Relaxed structures from a DFT study of SiCl3I adsorbed on Ni-terminated δ-Ni2Si(100) (axes b < a < c)

They can include metastable forms and reference structures, such as a clean host or a free molecule. Learned potentials proposed many of the starting structures, and made any amorphous part.

A slab (Cl3INi48Si25), relaxed in rev-vdW-DF2 with the first 32 atoms held:
77
Lattice="10.2355 0 0 -0.551 10.2207 0 0 0 25" pbc="T T F"
Ni 0.311 1.679 6
Ni 7.85 4.234 6
Ni 5.154 6.789 6
Ni 2.457 9.344 6
Ni 4.737 0.949 6.646
Ni 2.041 3.504 6.646
Ni 9.58 6.059 6.646
Ni 6.883 8.614 6.646
Si 9.008 0.055 6.872
Si 6.311 2.61 6.872
Si 3.615 5.165 6.872
Si 0.918 7.72 6.872
Si 2.542 1.332 7.232
Si -0.155 3.887 7.232
Si 7.384 6.443 7.232
Si 4.687 8.998 7.232
Ni 8.507 2.226 7.459
Ni 5.81 4.782 7.459
Ni 3.114 7.337 7.459
Ni 0.417 9.892 7.459
Ni 6.777 0.401 8.104
Ni 4.081 2.956 8.104
Ni 1.384 5.511 8.104
Ni 8.923 8.067 8.104
Ni 0.762 2.154 8.508
Ni 8.3 4.709 8.508
Ni 5.604 7.264 8.508
Ni 2.907 9.819 8.508
Ni 9.268 0.329 9.154
Ni 6.571 2.884 9.154
Ni 3.874 5.439 9.154
Ni 1.178 7.994 9.154
Si 4.997 1.223 9.307
Si 2.296 3.782 9.334
Si 9.839 6.333 9.346
Si 7.148 8.883 9.335
Si 8.731 2.46 9.787
Si 6.033 5.018 9.787
Si 3.339 7.574 9.789
Si 0.641 10.13 9.79
Ni 2.775 1.581 9.903
Ni 0.076 4.134 9.927
Ni 7.618 6.687 9.927
Ni 4.924 9.245 9.899
Ni 1.798 5.957 10.534
Ni 9.346 8.505 10.537
Ni 7.196 0.82 10.581
Ni 4.478 3.396 10.577
Ni 0.354 1.721 11.044
Ni 7.892 4.277 11.039
Ni 5.194 6.834 11.043
Ni 2.489 9.378 11.051
Ni 4.715 0.927 11.527
Ni 2.024 3.477 11.564
Ni 9.562 6.041 11.577
Ni 6.858 8.596 11.566
Si 6.254 2.547 12.148
Si 2.535 1.31 12.218
Ni 8.492 2.204 12.213
Ni 5.79 4.767 12.212
Si 3.545 5.086 12.248
Ni 3.09 7.301 12.225
Si 4.666 8.988 12.206
Ni 0.385 9.867 12.226
Si -0.164 3.875 12.258
Si 7.372 6.433 12.258
Si 0.855 7.653 12.291
Si 8.381 10.203 12.257
Ni 1.351 5.472 12.895
Ni 8.886 8.031 12.897
Ni 6.721 0.382 12.964
Ni 4.067 2.902 12.962
Cl 6.754 0.355 15.27
Cl 3.017 9.527 15.404
I 4.124 2.989 15.476
Si 4.867 0.704 16.109
Cl 5.076 0.559 18.139

A slab (Cl3INi48Si25), relaxed in rev-vdW-DF2 with the first 32 atoms held:
77
Lattice="10.2355 0 0 -0.551 10.2207 0 0 0 25" pbc="T T F"
Ni 0.311 1.679 6
Ni 7.85 4.234 6
Ni 5.154 6.789 6
Ni 2.457 9.344 6
Ni 4.737 0.949 6.646
Ni 2.041 3.504 6.646
Ni 9.58 6.059 6.646
Ni 6.883 8.614 6.646
Si 9.008 0.055 6.872
Si 6.311 2.61 6.872
Si 3.615 5.165 6.872
Si 0.918 7.72 6.872
Si 2.542 1.332 7.232
Si -0.155 3.887 7.232
Si 7.384 6.443 7.232
Si 4.687 8.998 7.232
Ni 8.507 2.226 7.459
Ni 5.81 4.782 7.459
Ni 3.114 7.337 7.459
Ni 0.417 9.892 7.459
Ni 6.777 0.401 8.104
Ni 4.081 2.956 8.104
Ni 1.384 5.511 8.104
Ni 8.923 8.067 8.104
Ni 0.762 2.154 8.508
Ni 8.3 4.709 8.508
Ni 5.604 7.264 8.508
Ni 2.907 9.819 8.508
Ni 9.268 0.329 9.154
Ni 6.571 2.884 9.154
Ni 3.874 5.439 9.154
Ni 1.178 7.994 9.154
Si 4.996 1.222 9.348
Si 2.305 3.773 9.336
Si 9.839 6.332 9.309
Si 7.137 8.893 9.332
Si 8.731 2.465 9.789
Si 6.036 5.019 9.789
Si 3.338 7.571 9.784
Si 0.64 10.13 9.784
Ni 2.776 1.577 9.93
Ni 0.082 4.133 9.903
Ni 7.616 6.692 9.902
Ni 4.92 9.245 9.929
Ni 7.192 0.85 10.536
Ni 4.505 3.396 10.538
Ni 1.801 5.93 10.579
Ni 9.321 8.504 10.575
Ni 0.349 1.727 11.041
Ni 5.198 6.829 11.042
Ni 2.5 9.389 11.038
Ni 7.884 4.27 11.052
Ni 9.555 6.033 11.528
Ni 4.72 0.93 11.582
Ni 2.017 3.487 11.568
Ni 6.868 8.59 11.562
Si 0.856 7.658 12.136
Ni 8.482 2.198 12.228
Si -0.172 3.878 12.218
Ni 5.783 4.756 12.229
Si 3.545 5.095 12.242
Si 7.374 6.425 12.216
Ni 3.1 7.316 12.205
Ni 0.398 9.879 12.203
Si 8.391 10.205 12.232
Si 2.529 1.323 12.262
Si 6.245 2.539 12.295
Si 4.68 8.984 12.258
Ni 6.748 0.358 12.897
Ni 4.042 2.924 12.898
Ni 1.337 5.494 12.961
Ni 8.901 8.023 12.957
Cl 1.296 5.391 15.273
I 8.839 7.97 15.476
Cl 2.287 8.581 15.575
Si 0.877 7.237 16.16
Cl 0.94 6.959 18.185

A slab (Cl3INi48Si25), relaxed in rev-vdW-DF2 with the first 32 atoms held:
77
Lattice="10.2355 0 0 -0.551 10.2207 0 0 0 25" pbc="T T F"
Ni 0.311 1.679 6
Ni 7.85 4.234 6
Ni 5.154 6.789 6
Ni 2.457 9.344 6
Ni 4.737 0.949 6.646
Ni 2.041 3.504 6.646
Ni 9.58 6.059 6.646
Ni 6.883 8.614 6.646
Si 9.008 0.055 6.872
Si 6.311 2.61 6.872
Si 3.615 5.165 6.872
Si 0.918 7.72 6.872
Si 2.542 1.332 7.232
Si -0.155 3.887 7.232
Si 7.384 6.443 7.232
Si 4.687 8.998 7.232
Ni 8.507 2.226 7.459
Ni 5.81 4.782 7.459
Ni 3.114 7.337 7.459
Ni 0.417 9.892 7.459
Ni 6.777 0.401 8.104
Ni 4.081 2.956 8.104
Ni 1.384 5.511 8.104
Ni 8.923 8.067 8.104
Ni 0.762 2.154 8.508
Ni 8.3 4.709 8.508
Ni 5.604 7.264 8.508
Ni 2.907 9.819 8.508
Ni 9.268 0.329 9.154
Ni 6.571 2.884 9.154
Ni 3.874 5.439 9.154
Ni 1.178 7.994 9.154
Si 4.996 1.222 9.301
Si 2.296 3.784 9.341
Si 9.839 6.333 9.346
Si 7.149 8.884 9.341
Si 8.733 2.46 9.787
Si 6.032 5.02 9.787
Si 3.34 7.572 9.789
Si 0.64 10.13 9.789
Ni 2.775 1.583 9.898
Ni 0.077 4.134 9.928
Ni 7.618 6.688 9.928
Ni 4.925 9.244 9.898
Ni 1.8 5.955 10.537
Ni 9.344 8.506 10.537
Ni 7.199 0.819 10.58
Ni 4.475 3.4 10.579
Ni 0.358 1.723 11.043
Ni 7.89 4.276 11.039
Ni 5.195 6.838 11.043
Ni 2.486 9.376 11.044
Ni 4.714 0.925 11.518
Ni 2.028 3.478 11.575
Ni 9.561 6.04 11.575
Ni 6.857 8.6 11.576
Si 6.259 2.554 12.118
Si 2.539 1.312 12.209
Ni 8.498 2.204 12.212
Ni 5.788 4.771 12.212
Ni 3.093 7.3 12.227
Si 4.667 8.994 12.209
Ni 0.381 9.87 12.227
Si -0.162 3.876 12.259
Si 3.545 5.082 12.277
Si 7.373 6.435 12.259
Si 0.856 7.655 12.271
Si 8.377 10.201 12.277
Ni 1.348 5.478 12.899
Ni 8.891 8.029 12.899
Ni 6.715 0.397 12.965
Ni 4.08 2.894 12.965
Cl 6.687 0.556 15.266
Cl 4.241 2.876 15.268
I 2.635 9.535 15.397
Si 4.792 1.008 16.041
Cl 5.024 1.254 18.058

A slab (Cl3INi48Si25), relaxed in rev-vdW-DF2 with the first 32 atoms held:
77
Lattice="10.2355 0 0 -0.551 10.2207 0 0 0 25" pbc="T T F"
Ni 0.311 1.679 6
Ni 7.85 4.234 6
Ni 5.154 6.789 6
Ni 2.457 9.344 6
Ni 4.737 0.949 6.646
Ni 2.041 3.504 6.646
Ni 9.58 6.059 6.646
Ni 6.883 8.614 6.646
Si 9.008 0.055 6.872
Si 6.311 2.61 6.872
Si 3.615 5.165 6.872
Si 0.918 7.72 6.872
Si 2.542 1.332 7.232
Si -0.155 3.887 7.232
Si 7.384 6.443 7.232
Si 4.687 8.998 7.232
Ni 8.507 2.226 7.459
Ni 5.81 4.782 7.459
Ni 3.114 7.337 7.459
Ni 0.417 9.892 7.459
Ni 6.777 0.401 8.104
Ni 4.081 2.956 8.104
Ni 1.384 5.511 8.104
Ni 8.923 8.067 8.104
Ni 0.762 2.154 8.508
Ni 8.3 4.709 8.508
Ni 5.604 7.264 8.508
Ni 2.907 9.819 8.508
Ni 9.268 0.329 9.154
Ni 6.571 2.884 9.154
Ni 3.874 5.439 9.154
Ni 1.178 7.994 9.154
Si 4.995 1.227 9.349
Si 9.849 6.329 9.327
Si 7.136 8.891 9.295
Si 2.304 3.78 9.355
Si 0.659 10.143 9.732
Si 8.735 2.465 9.78
Si 6.04 5.026 9.791
Si 3.328 7.582 9.801
Ni 2.783 1.582 9.926
Ni 0.081 4.128 9.927
Ni 7.64 6.708 9.889
Ni 4.906 9.241 9.917
Ni 4.498 3.398 10.533
Ni 1.81 5.942 10.537
Ni 7.159 0.843 10.563
Ni 9.432 8.547 10.645
Ni 0.366 1.648 11.034
Ni 7.891 4.284 11.036
Ni 5.175 6.816 11.055
Ni 2.383 9.386 11.09
Ni 6.851 8.578 11.506
Ni 4.728 0.892 11.586
Ni 2.007 3.475 11.585
Ni 9.564 6.046 11.552
Si 8.409 10.203 12.034
Si 2.543 1.312 12.232
Ni 8.493 2.206 12.169
Ni 5.777 4.731 12.224
Si 7.349 6.403 12.178
Ni 3.075 7.314 12.225
Si 4.683 8.968 12.25
Si 6.244 2.516 12.264
Si -0.174 3.877 12.259
Si 3.541 5.092 12.298
Si 0.834 7.674 12.261
Ni 0.384 9.909 12.593
Ni 4.045 2.908 12.89
Ni 1.335 5.485 12.895
Ni 6.805 0.334 12.956
Ni 8.823 8.004 12.96
I 0.818 0.572 15.049
Cl 8.472 7.737 15.232
Cl 7.21 0.342 15.274
Si 8.449 9.697 15.935
Cl 8.376 9.692 17.982

A slab (Cl3INi48Si25), relaxed in rev-vdW-DF2 with the first 32 atoms held:
77
Lattice="10.2355 0 0 -0.551 10.2207 0 0 0 25" pbc="T T F"
Ni 0.311 1.679 6
Ni 7.85 4.234 6
Ni 5.154 6.789 6
Ni 2.457 9.344 6
Ni 4.737 0.949 6.646
Ni 2.041 3.504 6.646
Ni 9.58 6.059 6.646
Ni 6.883 8.614 6.646
Si 9.008 0.055 6.872
Si 6.311 2.61 6.872
Si 3.615 5.165 6.872
Si 0.918 7.72 6.872
Si 2.542 1.332 7.232
Si -0.155 3.887 7.232
Si 7.384 6.443 7.232
Si 4.687 8.998 7.232
Ni 8.507 2.226 7.459
Ni 5.81 4.782 7.459
Ni 3.114 7.337 7.459
Ni 0.417 9.892 7.459
Ni 6.777 0.401 8.104
Ni 4.081 2.956 8.104
Ni 1.384 5.511 8.104
Ni 8.923 8.067 8.104
Ni 0.762 2.154 8.508
Ni 8.3 4.709 8.508
Ni 5.604 7.264 8.508
Ni 2.907 9.819 8.508
Ni 9.268 0.329 9.154
Ni 6.571 2.884 9.154
Ni 3.874 5.439 9.154
Ni 1.178 7.994 9.154
Si 5.002 1.218 9.339
Si 2.299 3.776 9.302
Si 9.834 6.338 9.339
Si 7.143 8.889 9.351
Si 8.731 2.463 9.79
Si 6.037 5.015 9.784
Si 3.335 7.576 9.784
Si 0.641 10.129 9.79
Ni 2.778 1.577 9.902
Ni 0.077 4.137 9.902
Ni 7.618 6.691 9.928
Ni 4.922 9.244 9.928
Ni 7.199 0.841 10.538
Ni 9.339 8.512 10.538
Ni 4.501 3.373 10.577
Ni 1.778 5.954 10.577
Ni 7.898 4.277 11.041
Ni 5.195 6.833 11.032
Ni 2.498 9.394 11.041
Ni 0.341 1.711 11.054
Ni 2.012 3.474 11.519
Ni 4.713 0.938 11.574
Ni 9.57 6.034 11.574
Ni 6.864 8.595 11.583
Si 3.559 5.107 12.091
Si 2.523 1.322 12.218
Ni 8.474 2.203 12.226
Si -0.164 3.868 12.218
Ni 5.801 4.76 12.207
Ni 3.093 7.326 12.207
Ni 0.395 9.858 12.226
Si 6.236 2.538 12.267
Si 7.381 6.43 12.254
Si 0.851 7.641 12.267
Si 4.675 8.993 12.254
Si 8.393 10.207 12.292
Ni 6.74 0.365 12.902
Ni 8.889 8.028 12.902
Ni 4.023 2.951 12.958
Ni 1.381 5.453 12.958
Cl 3.837 2.952 15.264
Cl 1.389 5.266 15.264
I 4.889 6.517 15.525
Si 3.269 4.802 16.054
Cl 3.012 4.529 18.062
